Relaxed structures from a DFT study of an interstitial N2 molecule in amorphous In-Ga-Zn oxide (In:Ga:Zn = 1:4:1)

They can include metastable forms and reference structures, such as a clean host or a free molecule. Learned potentials proposed many of the starting structures, and made any amorphous part.

A periodic cell (Ga48In12N2O102Zn12), relaxed in r2SCAN:
176
Lattice="12.9088 0 0 0 12.9088 0 0 0 12.9088" pbc="T T T"
In 2.902 10.105 0.016
O 8.163 1.409 0.24
In 1.293 0.086 0.253
O 10.758 9.335 0.351
O 4.908 10.831 0.499
Ga 7.374 4.062 0.571
O 6.839 5.878 0.621
O 12.543 1.239 0.7
Ga 6.279 9.666 0.917
O 0.218 3.652 0.963
Zn 10.981 0.105 1.089
Ga 0.849 5.38 1.124
O 7.906 10.605 1.053
Ga 4.554 12.549 1.071
O 12.806 11.47 1.163
O 10.237 2.079 1.267
Ga 8.918 6.571 1.3
O 2.768 12.268 1.448
O 3.899 3.005 1.516
O 4.251 6.631 1.454
In 11.922 7.984 1.512
O 8.96 4.74 1.633
Ga 11.871 2.663 2.002
O 7.042 2.891 1.979
O 2.388 9.588 1.962
Ga 8.595 1.754 2.133
O 0.654 6.899 2.125
Ga 6.018 6.911 2.138
O 7.727 7.716 2.144
O 10.307 7.111 2.42
O 5.425 8.799 2.378
Ga 0.833 10.537 2.505
O 4.811 0.462 2.696
O 9.355 12.805 2.686
Ga 2.579 3.128 2.795
O 1.752 4.74 2.847
Ga 8.434 11.104 2.824
In 5.398 2.512 3.091
O 11.451 4.093 3.137
Zn 3.572 5.707 3.074
Ga 3.67 8.954 3.088
O 12.736 9.145 3.142
Ga 9.621 4.334 3.33
O 1.855 1.568 3.37
O 11.914 1.301 3.464
O 6.75 11.159 3.533
Zn 2.92 12.807 3.476
O 5.549 5.974 3.639
O 9.06 2.57 3.776
O 2.896 7.418 3.829
Ga 0.886 7.722 3.856
O 9.351 9.999 3.921
O 1.403 11.592 3.872
In 9.031 7.874 3.962
O 3.939 3.7 4.068
Ga 10.61 0.162 4.155
Zn 0.095 4.709 4.162
Zn 5.743 12.598 4.24
Zn 6.185 9.462 4.33
O 8.901 5.649 4.436
O 4.244 10.022 4.473
Ga 0.463 1.544 4.588
O 11.516 11.544 4.575
O 6.343 1.503 4.706
O 12.771 6.467 4.807
O 7.182 7.971 5.023
O 0.495 3.199 5.346
Ga 6.035 6.528 5.344
O 4.03 12.698 5.319
Ga 0.392 11.398 5.422
O 10.451 8.28 5.51
O 1.443 8.517 5.501
Ga 10.635 10.138 5.537
In 8.142 1.843 5.633
O 9.745 0.514 5.725
Ga 2.946 7.449 5.846
Ga 3.906 4.293 5.877
Ga 3.589 10.97 5.938
O 0.476 0.326 5.978
Ga 11.661 7.075 6.104
O 4.757 7.639 6.097
O 5.606 4.897 6.237
Ga 8.901 5.33 6.238
O 2.623 5.615 6.18
N 7.079 12.057 6.214
N 7.15 10.966 6.274
O 8.239 3.646 6.533
O 12.38 10.176 6.514
Zn 4.396 1.243 6.612
O 1.9 10.964 6.606
O 3.122 2.843 6.691
O 10.612 5.67 6.711
Ga 1.36 3.332 6.978
O 9.625 10.797 7.002
Ga 1.022 9.355 7.252
O 4.685 10.369 7.29
O 7.621 6.035 7.408
O 5.818 2.376 7.53
Ga 9.962 12.573 7.478
Ga 6.705 4.071 7.644
O 2.441 8.038 7.717
Zn 5.293 8.545 7.688
Ga 0.422 0.332 7.828
O 0.354 4.618 7.818
O 12.477 7.545 7.752
O 8.612 0.944 8.033
Zn 11.334 4.69 8.14
In 1.465 6.266 8.16
O 11.597 0 8.307
O 0.9 2.076 8.29
O 4.451 0.247 8.426
O 10.994 2.885 8.617
O 9.488 8.042 8.776
O 6.962 8.67 8.842
In 8.634 10.022 8.82
Ga 4.984 11.439 8.773
Ga 7.91 7.048 8.904
Ga 9.292 2.356 9.047
O 6.842 11.408 8.961
O 8.139 3.731 9.127
Ga 11.195 7.46 9.106
Ga 5.203 1.81 9.179
O 1.228 9.736 9.2
O 1.547 12.66 9.167
O 5.752 4.462 9.282
O 2.88 5.157 9.283
O 4.691 7.561 9.34
O 9.445 11.856 9.442
Ga 12.555 2.671 9.547
Ga 4.534 5.749 9.685
O 10.974 5.747 9.734
Ga 7.808 12.816 9.674
In 2.905 8.618 9.807
O 4.333 10.279 10.084
Zn 2.25 1.269 10.154
O 6.705 1.384 10.202
Ga 1.086 11.233 10.197
O 3.846 2.333 10.294
O 1.251 7.052 10.28
O 7.436 6.187 10.505
Zn 5.861 9.178 10.472
In 11.037 12.783 10.48
Ga 7.157 4.188 10.608
O 9.505 1.411 10.666
O 11.485 8.306 10.723
O 12.564 1.289 10.795
O 0.451 3.788 10.753
Zn 1.743 5.129 10.845
O 12.317 11.213 10.953
O 8.786 9.714 11.14
O 7.458 12.233 11.523
O 4.79 5.967 11.553
Ga 0.154 7.706 11.576
In 10.701 5.281 11.735
Ga 9.962 8.509 11.798
O 2.046 11.568 11.751
O 3.199 8.33 11.94
Ga 6.76 0.99 12.044
O 11.152 3.32 12.003
O 8.601 4.027 11.964
Ga 6.449 6.749 11.955
O 6.138 3.409 12.089
O 1.979 1.821 12.151
Ga 0.075 2.632 12.235
Ga 9.579 2.396 12.285
O 6.303 8.553 12.284
Ga 8.685 11.164 12.324
In 4.043 2.668 12.368
O 9.446 6.862 12.438
O 10.357 11.963 12.526
Ga 12.074 10.499 12.628
O 5.064 0.814 12.691
O 2.19 5.431 12.718
O 12.342 6.359 12.715
Ga 3.526 6.69 12.721
O 0.5 9.111 12.708

A periodic cell (Ga48In12N2O102Zn12), relaxed in HSE06:
176
Lattice="12.9088 0 0 0 12.9088 0 0 0 12.9088" pbc="T T T"
In 1.293 0.086 0.241
O 8.164 1.415 0.237
O 10.795 9.318 0.349
O 4.89 10.832 0.499
Ga 7.367 4.065 0.561
O 6.838 5.883 0.621
O 12.558 1.24 0.71
Ga 6.267 9.675 0.905
O 0.217 3.655 0.962
Zn 10.99 0.106 1.077
Ga 0.854 5.377 1.12
O 7.901 10.599 1.06
O 12.823 11.468 1.148
Ga 4.537 12.546 1.075
O 10.244 2.066 1.255
Ga 8.911 6.569 1.304
O 4.253 6.652 1.433
O 2.755 12.293 1.445
O 3.902 2.988 1.511
In 11.913 7.966 1.528
O 8.957 4.744 1.631
O 2.404 9.614 1.946
Ga 11.87 2.66 1.998
O 7.046 2.894 1.97
Ga 8.601 1.76 2.12
O 0.624 6.871 2.141
Ga 6.013 6.915 2.133
O 7.723 7.698 2.159
O 10.292 7.118 2.427
O 5.425 8.806 2.368
Ga 0.843 10.541 2.491
O 4.797 0.457 2.697
O 9.346 12.808 2.7
Ga 2.602 3.123 2.806
O 1.776 4.733 2.837
Ga 8.432 11.103 2.832
Zn 3.555 5.736 3.047
In 5.408 2.492 3.071
O 11.458 4.093 3.126
Ga 3.671 8.967 3.078
O 12.756 9.141 3.118
Ga 9.635 4.354 3.317
O 1.847 1.585 3.391
O 11.906 1.303 3.471
O 6.759 11.16 3.548
Zn 2.902 12.822 3.476
O 5.519 5.985 3.628
O 9.08 2.59 3.747
O 2.881 7.441 3.814
Ga 0.877 7.724 3.861
O 9.347 9.991 3.921
O 1.39 11.592 3.867
In 9.024 7.873 3.97
O 3.966 3.66 4.07
Ga 10.604 0.162 4.161
Zn 0.097 4.717 4.157
Zn 5.734 12.599 4.236
Zn 6.184 9.459 4.321
O 8.915 5.642 4.447
O 4.242 10.026 4.465
O 6.4 1.489 4.647
Ga 0.45 1.552 4.596
O 11.501 11.547 4.592
O 12.761 6.472 4.811
O 7.172 7.954 5.014
O 0.478 3.204 5.35
Ga 6.013 6.525 5.328
O 4.031 12.703 5.328
Ga 0.388 11.401 5.418
O 10.45 8.28 5.508
O 1.44 8.505 5.505
Ga 10.631 10.134 5.548
In 8.17 1.877 5.564
O 9.742 0.538 5.73
Ga 2.941 7.443 5.839
Ga 3.909 4.284 5.865
Ga 3.596 10.972 5.931
O 0.468 0.326 5.981
Ga 11.648 7.068 6.11
O 4.748 7.639 6.089
O 5.606 4.897 6.229
Ga 8.897 5.316 6.245
O 2.636 5.612 6.161
N 7.147 11.009 6.256
N 7.098 12.096 6.274
O 8.223 3.634 6.532
O 12.387 10.175 6.508
O 1.905 10.958 6.583
Zn 4.339 1.236 6.654
O 3.098 2.853 6.683
O 10.604 5.663 6.718
Ga 1.343 3.342 6.977
O 9.624 10.802 7.01
Ga 1.031 9.361 7.241
O 4.694 10.375 7.278
O 7.634 6.018 7.423
O 5.78 2.383 7.548
Ga 9.957 12.575 7.479
Ga 6.692 4.06 7.647
O 2.431 8.034 7.713
Zn 5.291 8.548 7.679
Ga 0.401 0.347 7.828
O 0.362 4.643 7.808
O 12.462 7.538 7.753
O 8.626 0.914 8.08
Zn 11.346 4.699 8.151
In 1.468 6.275 8.165
O 11.583 0.007 8.313
O 0.865 2.089 8.281
O 4.45 0.234 8.445
O 10.979 2.902 8.648
O 9.487 8.041 8.785
O 6.969 8.664 8.839
In 8.641 10.01 8.827
Ga 4.996 11.428 8.766
Ga 7.911 7.043 8.906
O 6.85 11.392 8.97
Ga 9.287 2.343 9.068
O 8.111 3.694 9.135
Ga 11.194 7.463 9.111
Ga 5.217 1.784 9.197
O 1.252 9.754 9.186
O 1.527 12.68 9.167
O 5.759 4.497 9.277
O 2.876 5.177 9.289
O 4.68 7.571 9.327
O 9.453 11.822 9.468
Ga 12.535 2.651 9.565
Ga 4.53 5.764 9.682
O 10.979 5.756 9.748
Ga 7.823 12.793 9.678
In 2.904 8.624 9.796
O 4.335 10.275 10.066
Zn 2.256 1.27 10.17
O 6.708 1.346 10.219
Ga 1.089 11.242 10.189
O 3.866 2.315 10.313
O 1.247 7.06 10.274
O 7.443 6.194 10.514
Zn 5.857 9.172 10.464
In 11.034 12.765 10.486
Ga 7.149 4.201 10.608
O 9.522 1.403 10.684
O 11.492 8.306 10.724
O 12.544 1.281 10.813
O 0.458 3.764 10.753
Zn 1.724 5.132 10.842
O 12.327 11.215 10.954
O 8.797 9.69 11.161
O 4.79 5.996 11.542
O 7.48 12.204 11.531
Ga 0.158 7.708 11.577
In 10.714 5.288 11.738
O 2.047 11.571 11.746
Ga 9.981 8.495 11.807
O 3.2 8.343 11.922
O 11.153 3.336 12.016
O 8.594 4.022 11.965
Ga 6.449 6.752 11.958
Ga 6.781 0.941 12.051
O 6.122 3.447 12.084
O 1.985 1.813 12.152
Ga 0.076 2.631 12.242
Ga 9.581 2.405 12.282
O 6.299 8.556 12.282
Ga 8.702 11.137 12.334
In 4.068 2.643 12.373
O 9.466 6.854 12.452
O 10.364 11.943 12.534
Ga 12.1 10.486 12.624
O 5.091 0.807 12.713
O 2.179 5.464 12.71
O 12.344 6.368 12.712
Ga 3.526 6.706 12.705
O 0.529 9.116 12.688
In 2.892 10.102 12.906
